Relaxed structures: Pnma SrSnO3(010) on P-1 Nb2Se9(001)

2 cells of SrSnO3(010) on 1 of Nb2Se9(001), with [10-1] along [100]; the film is strained by +4.8% and +0.2% in the plane and −1.4% along its normal. The learned potential PET-MAD placed the film on the substrate, for up to three pairs of terminations. DFT then relaxed up to 6 Å on each side of the interface, with the rest of the substrate held and the rest of the film rigid, and the same atoms of each slab alone.

The interface (12 Nb, 60 O, 54 Se, 20 Sn and 20 Sr atoms), relaxed in r2SCAN+rVV10:
166
Lattice="8.2038 0 0 -0.3284 8.3788 0 0 0 60.48" pbc="T T F"
Se 6.632 2.851 6.9
Se 4.675 4.086 6.854
Se 4.175 0.456 8.778
Se 1.272 1.839 8.934
Nb 5.068 2.656 8.899
Se 2.613 3.654 9.614
Se 7.257 2.112 10.175
Nb 2.874 1.456 11.092
Se 1.624 7.335 11.105
Se 5.158 2.912 11.447
Se 3.614 7.69 12.246
Se 0.768 2.373 12.377
Se 7.099 7.564 13.024
Nb 1.726 0.139 13.44
Se 2.809 2.484 13.565
Se 6.255 0.404 14.668
Se 5.1 5.219 14.89
Se 1.556 6.188 14.861
Se 7.135 4.107 14.979
Nb 7.185 6.673 15.622
Se 0.462 0.718 15.746
Se 2.603 8.114 15.766
Se 4.873 2.207 17.182
Se 2.404 3.19 17.163
Nb 6.026 4.631 17.306
Se 6.077 7.197 17.949
Se -0.092 6.084 18.038
Se 3.451 5.116 18.068
Se 7.284 2.521 18.261
Se 2.609 0.326 19.426
Nb 3.589 2.774 19.48
Se 6.09 3.762 19.9
Se 4.573 0.605 20.64
Se 1.398 3.684 20.623
Se 8.084 0.526 21.363
Nb 2.382 1.514 21.783
Se 3.361 3.963 21.837
Se 6.89 1.768 23.003
Se 5.734 6.583 23.225
Se 2.191 7.551 23.195
Se 7.77 5.47 23.314
Nb 7.82 8.036 23.957
Se 3.567 1.099 24.101
Se 1.097 2.082 24.081
Se 5.508 3.57 25.517
Se 3.039 4.553 25.497
Nb 6.661 5.995 25.641
Se 7.04 0.181 26.284
Se 4.086 6.48 26.403
Se 0.543 7.448 26.373
Se 7.919 3.884 26.595
Nb 4.267 4.169 27.823
Se 3.508 1.675 27.852
Se 6.755 5.172 28.227
Se 2.006 4.983 28.902
Se 5.342 2.154 29.201
Se 0.698 1.581 29.385
Nb 3 2.894 30.165
Se 3.922 5.382 30.161
Nb 0.452 1.43 31.739
Se 3.075 0.803 31.906
Se 7.177 3.469 32.04
Se 6.256 8.314 32.154
Se 1.396 3.733 32.314
Se 4.188 2.798 32.482
Se 0.153 7.367 32.539
O 7.66 2.314 35.347
O 3.334 6.538 35.335
Sr 5.039 0.232 35.439
O 3.012 1.784 35.352
O 6.902 5.989 35.356
Sr 1.043 0.321 35.541
Sr 0.726 4.449 35.477
Sr 4.926 4.544 35.48
O 5.192 2.533 37.017
O 2.734 4.276 37.044
O 0.907 6.698 37.044
O 6.994 0.085 37.066
Sn 3.143 2.207 37.307
Sn 7.229 2.192 37.308
Sn 2.957 6.385 37.304
Sn 7.058 6.391 37.313
O 3.509 0.1 37.612
O 7.452 4.288 37.619
O 5.017 6.061 37.645
O 1.095 1.883 37.664
O 6.845 1.987 39.306
O 3.36 2.567 39.304
Sr 1.143 4.093 39.323
Sr 5.306 4.163 39.329
O 2.582 6.178 39.305
O 7.282 6.756 39.307
Sr 5.076 8.285 39.325
Sr 1.033 8.351 39.336
O 3.482 0.1 41.017
O 1.092 1.92 40.982
O 7.42 4.29 41.017
O 5.03 6.109 40.982
Sn 3.139 2.189 41.291
Sn 7.241 2.188 41.291
Sn 2.975 6.377 41.291
Sn 7.077 6.378 41.291
O 7.065 0.089 41.564
O 5.188 2.457 41.601
O 2.799 4.278 41.564
O 0.921 6.646 41.601
Sr 0.991 0.203 43.283
Sr 5.153 0.269 43.283
O 2.917 1.823 43.282
O 7.625 2.391 43.283
Sr 4.928 4.392 43.283
Sr 0.887 4.458 43.283
O 6.854 6.012 43.282
O 3.359 6.58 43.283
O 7.066 0.088 45.001
O 5.187 2.454 44.965
O 2.8 4.278 45.001
O 0.921 6.643 44.965
Sn 3.14 2.189 45.275
Sn 7.241 2.188 45.274
Sn 2.975 6.377 45.274
Sn 7.078 6.378 45.275
O 3.479 0.099 45.545
O 7.417 4.288 45.545
O 1.093 1.922 45.585
O 5.031 6.111 45.585
O 6.857 1.985 47.266
O 3.361 2.557 47.266
Sr 1.125 4.103 47.267
Sr 5.289 4.174 47.268
O 2.591 6.175 47.266
O 7.299 6.747 47.266
Sr 5.063 8.292 47.267
Sr 1.023 8.363 47.268
O 1.092 1.92 48.949
O 5.03 6.109 48.949
O 3.482 0.1 48.984
O 7.42 4.29 48.984
Sn 3.145 2.192 49.247
Sn 7.242 2.171 49.248
Sn 2.976 6.36 49.248
Sn 7.083 6.382 49.247
O 7.052 0.086 49.512
O 2.786 4.276 49.512
O 5.188 2.459 49.585
O 0.922 6.648 49.585
O 2.896 1.905 51.228
O 7.597 2.346 51.23
O 6.834 6.095 51.228
O 3.331 6.536 51.23
Sr 1.042 0.169 51.341
Sr 5.169 0.225 51.3
Sr 0.903 4.415 51.3
Sr 4.98 4.358 51.341
O 7.193 0.096 52.996
O 5.161 2.284 53.01
O 2.927 4.285 52.996
O 0.895 6.474 53.01
Sn 3.066 2.183 53.201
Sn 7.243 2.232 53.199
Sn 2.977 6.422 53.199
Sn 7.004 6.372 53.201
O 3.324 0.102 53.285
O 7.262 4.291 53.285
O 1.061 2 53.494
O 4.999 6.19 53.494

The strained slab of Pnma SrSnO3(010) alone (60 O, 20 Sn and 20 Sr atoms), relaxed in r2SCAN+rVV10:
100
Lattice="8.2038 0 0 -0.3284 8.3788 0 0 0 32" pbc="T T F"
O 2.979 1.98 6.919
O 7.577 2.49 6.921
O 6.918 6.169 6.919
O 3.311 6.679 6.921
Sr 4.978 0.387 7.121
Sr 1.002 0.519 7.132
Sr 0.712 4.575 7.121
Sr 4.94 4.709 7.131
O 5.158 2.687 8.631
O 0.892 6.877 8.632
O 6.974 0.247 8.655
O 2.708 4.436 8.654
Sn 3.111 2.368 8.891
Sn 7.199 2.353 8.893
Sn 2.933 6.542 8.893
Sn 7.049 6.557 8.891
O 3.498 0.259 9.2
O 1.069 2.03 9.227
O 7.435 4.448 9.2
O 5.006 6.22 9.226
Sr 1.344 0.127 10.923
Sr 5.39 0.058 10.923
O 6.832 2.143 10.895
O 3.329 2.72 10.893
Sr 1.124 4.248 10.923
Sr 5.282 4.316 10.923
O 2.566 6.332 10.895
O 7.267 6.91 10.893
O 3.464 0.253 12.606
O 1.075 2.073 12.57
O 7.402 4.443 12.606
O 5.012 6.263 12.57
Sn 3.122 2.342 12.88
Sn 7.224 2.341 12.88
Sn 2.958 6.531 12.88
Sn 7.059 6.532 12.88
O 7.047 0.242 13.152
O 5.17 2.61 13.19
O 2.781 4.431 13.152
O 0.904 6.799 13.19
Sr 0.973 0.356 14.872
Sr 5.135 0.422 14.872
O 2.899 1.976 14.871
O 7.607 2.544 14.872
Sr 4.911 4.546 14.872
Sr 0.869 4.611 14.872
O 6.837 6.165 14.871
O 3.341 6.734 14.872
O 7.048 0.242 16.59
O 5.169 2.607 16.554
O 2.782 4.431 16.59
O 0.903 6.797 16.554
Sn 3.123 2.342 16.863
Sn 7.223 2.341 16.863
Sn 2.957 6.53 16.863
Sn 7.06 6.531 16.863
O 3.462 0.252 17.134
O 7.399 4.441 17.134
O 1.075 2.075 17.174
O 5.013 6.264 17.174
Sr 1.334 0.138 18.856
Sr 5.373 0.066 18.855
O 6.839 2.138 18.855
O 3.343 2.71 18.855
Sr 1.107 4.256 18.855
Sr 5.272 4.327 18.856
O 2.573 6.328 18.855
O 7.281 6.9 18.855
O 1.075 2.073 20.538
O 5.012 6.263 20.538
O 3.464 0.253 20.573
O 7.402 4.443 20.573
Sn 3.127 2.345 20.836
Sn 7.224 2.324 20.837
Sn 2.958 6.513 20.837
Sn 7.065 6.535 20.836
O 7.034 0.24 21.101
O 2.768 4.429 21.101
O 5.17 2.612 21.174
O 0.904 6.801 21.174
O 2.878 2.058 22.817
O 7.579 2.5 22.819
O 6.816 6.248 22.817
O 3.313 6.689 22.819
Sr 1.024 0.322 22.93
Sr 5.151 0.378 22.889
Sr 4.962 4.511 22.93
Sr 0.885 4.568 22.889
O 7.175 0.249 24.585
O 5.144 2.438 24.599
O 2.909 4.438 24.585
O 0.877 6.627 24.599
Sn 3.049 2.336 24.79
Sn 7.225 2.386 24.788
Sn 6.986 6.525 24.79
Sn 2.959 6.575 24.788
O 3.307 0.255 24.874
O 7.244 4.445 24.874
O 1.043 2.154 25.083
O 4.981 6.343 25.083
